Relaxed surfaces of CaYNi (Cmcm)

Miller indices refer to the conventional cell with roughly a = 3.8 Å, b = 21.3 Å, c = 4.0 Å. A slab's termination, or an adsorbate's site, needn't be the most stable one. Unless it was free, the lattice is the bulk crystal's, which may come from another functional.

A (010) slab (2 Ca, 2 Ni and 2 Y atoms), relaxed in RPBE:
6
Lattice="3.8516 0 0 0 4.0544 0 0 0 23.3306" pbc="T T F"
Ca 0 1.014 7.721
Y 1.926 3.041 10.211
Ni 0 1.014 10.892
Ni 0 3.041 12.439
Y 1.926 1.014 13.119
Ca 0 3.041 15.61

A (010) slab with H added as an adsorbate (8 Ca, 1 H, 8 Ni and 8 Y atoms), relaxed in RPBE with the first 12 atoms held:
25
Lattice="0 8.1088 0 -7.7033 -4.0544 0 0 0 23.3306" pbc="T T F"
Ca -3.852 1.014 6.471
Ca 0 1.014 6.471
Ca -3.852 5.068 6.471
Ca 0 5.068 6.471
Y -5.777 -1.014 8.961
Y -1.926 -1.014 8.961
Y -5.777 3.041 8.961
Y -1.926 3.041 8.961
Ni -3.852 1.014 9.642
Ni 0 1.014 9.642
Ni -3.852 5.068 9.642
Ni 0 5.068 9.642
Ni -3.843 -1 11.195
Ni -3.844 3.028 11.198
Ni -0.008 3.028 11.198
Ni -0.008 7.109 11.195
Y -5.8 1.015 11.86
Y -1.926 1.013 11.926
Y -5.755 5.07 11.86
Y -1.926 5.067 11.859
Ca -3.832 -0.984 14.317
H -1.926 0.976 14.302
Ca -3.841 3.023 14.316
Ca -0.01 3.023 14.316
Ca -0.02 7.125 14.317

A (010) slab with CH3 added as an adsorbate (1 C, 8 Ca, 3 H, 8 Ni and 8 Y atoms), relaxed in RPBE with the first 12 atoms held:
28
Lattice="0 8.1088 0 -7.7033 -4.0544 0 0 0 23.3306" pbc="T T F"
Ca -3.852 1.014 6.471
Ca 0 1.014 6.471
Ca -3.852 5.068 6.471
Ca 0 5.068 6.471
Y -5.777 -1.014 8.961
Y -1.926 -1.014 8.961
Y -5.777 3.041 8.961
Y -1.926 3.041 8.961
Ni -3.852 1.014 9.642
Ni 0 1.014 9.642
Ni -3.852 5.068 9.642
Ni 0 5.068 9.642
Ni -3.873 -1.014 11.183
Ni -7.683 3.041 11.183
Ni -3.846 3.04 11.193
Ni -0.005 3.041 11.195
Y -5.778 -3.041 11.903
Y -5.777 1.013 11.903
Y -1.926 1.004 11.857
Y -1.926 5.077 11.858
Ca -3.905 -1.018 14.332
Ca -7.651 3.044 14.332
Ca -3.675 3.035 14.566
Ca -0.172 3.045 14.563
C -1.866 3.028 16.431
H -1.268 2.166 16.804
H -1.349 3.94 16.805
H -2.782 2.981 17.06
